Relaxed structures: GaSb/In0.5625Ga0.4375As0.3125Sb0.6875 on GaSb(001)

Each layer is strained to the substrate's lattice, and an alloy is one quasirandom cell.

Bulk In0.5625Ga0.4375As0.3125Sb0.6875, strained in its (001) plane (5 As, 7 Ga, 9 In and 11 Sb atoms), relaxed in r2SCAN+rVV10:
32
Lattice="8.6394 0 0 0 8.6394 0 0 0 12.5978" pbc="T T T"
Ga 0.146 4.38 0.774
In 0.043 8.577 0.847
Ga 4.264 0.032 0.938
Ga 4.172 4.288 0.865
As 6.388 0.017 2.249
Sb 6.502 4.322 2.154
As 2.132 4.226 2.284
As 2.238 0.105 2.376
In 2.193 6.459 3.714
Ga 2.121 2.186 3.787
In 6.42 6.547 3.802
In 6.543 2.111 3.864
As 0.139 2.146 5.287
Sb 0.023 6.505 5.399
Sb 4.208 2.241 5.454
Sb 4.27 6.394 5.533
In 0.064 4.203 6.949
In 0.094 0.128 6.985
In 4.249 0.005 7.135
Ga 4.254 4.311 7.102
Sb 6.425 4.316 8.557
Sb 6.538 8.629 8.685
Sb 2.207 4.322 8.772
Sb 2.114 8.626 8.894
Ga 2.187 2.178 10.312
In 6.443 2.198 10.318
Ga 2.08 6.449 10.4
In 6.569 6.425 10.404
Sb 0.096 2.247 11.86
As 0.125 6.384 11.917
Sb 4.217 2.145 11.958
Sb 4.21 6.49 11.992

A superlattice of the two layers (9 As, 35 Ga, 13 In and 39 Sb atoms), relaxed in r2SCAN:
96
Lattice="8.6394 0 0 0 8.6394 0 0 0 37.2237" pbc="T T T"
Ga 0.052 0.12 0.693
Ga 0.021 4.205 0.659
Ga 4.288 0.048 0.778
Ga 4.313 4.278 0.778
Sb 6.507 0.056 2.232
Sb 6.513 4.272 2.243
Sb 2.147 0.035 2.311
Sb 2.137 4.293 2.274
Ga 6.51 6.487 3.733
Ga 2.153 2.174 3.849
Ga 6.489 2.16 3.831
Ga 2.136 6.474 3.789
Sb 4.334 6.478 5.287
Sb 8.63 6.479 5.335
Sb 4.325 2.166 5.356
Sb 8.636 2.163 5.371
Ga 4.325 4.336 6.867
Ga 8.636 4.328 6.886
Ga 4.323 8.626 6.86
Ga 8.637 8.633 6.881
Sb 2.164 4.327 8.411
Sb 6.477 4.325 8.413
Sb 2.163 8.632 8.405
Sb 6.477 8.634 8.408
Ga 2.159 2.156 9.945
Ga 6.479 2.159 9.94
Ga 6.48 6.479 9.945
Ga 2.157 6.482 9.95
Sb 4.325 2.153 11.477
Sb 8.633 2.161 11.491
Sb 4.323 6.485 11.472
Sb 8.633 6.476 11.485
Ga 4.32 4.324 12.993
Ga 8.637 4.326 13.036
Ga 4.333 8.634 13.018
Ga 8.623 8.631 13.025
Sb 2.182 4.328 14.544
Sb 2.162 8.628 14.523
Sb 6.454 4.336 14.556
Sb 6.474 8.621 14.59
Ga 2.174 2.143 16.04
Ga 6.457 2.176 16.081
Ga 2.187 6.493 16.082
Ga 6.448 6.46 16.158
Sb 0.015 2.205 17.544
Sb 4.295 2.136 17.614
Sb 0.037 6.419 17.611
Sb 4.274 6.5 17.718
Ga 0.117 4.279 19.139
Ga 4.198 4.265 19.164
In 0.005 0.023 19.281
Ga 4.289 0.056 19.265
Sb 6.487 4.288 20.535
As 2.149 4.193 20.603
As 6.358 0.041 20.665
As 2.257 0.125 20.722
In 2.194 6.448 22.039
Ga 2.136 2.186 22.164
In 6.413 6.535 22.169
In 6.516 2.118 22.29
As 0.143 2.148 23.671
Sb 0.032 6.502 23.754
Sb 4.19 2.24 23.874
Sb 4.255 6.388 23.898
In 0.075 4.211 25.337
In 0.104 0.119 25.368
Ga 4.25 4.322 25.5
In 4.247 8.626 25.532
Sb 6.428 4.321 26.951
Sb 6.543 8.625 27.081
Sb 2.209 4.33 27.178
Sb 2.114 8.622 27.301
Ga 2.188 2.182 28.719
In 6.437 2.201 28.721
Ga 2.082 6.449 28.821
In 6.565 6.423 28.815
Sb 0.095 2.261 30.269
As 0.123 6.377 30.327
Sb 4.212 2.149 30.385
Sb 4.208 6.491 30.426
Ga 0.15 4.386 31.805
In 0.047 8.577 31.836
Ga 4.167 4.29 31.909
Ga 4.256 0.036 31.978
Sb 6.51 4.326 33.192
As 6.413 0.017 33.25
As 2.123 4.234 33.346
As 2.206 0.101 33.41
Ga 2.077 2.173 34.844
In 2.173 6.473 34.792
In 6.451 6.567 34.826
In 6.592 2.097 34.876
As 0.115 2.144 36.418
Sb 4.238 2.166 36.415
Sb 0.005 6.5 36.516
Sb 4.304 6.483 36.566
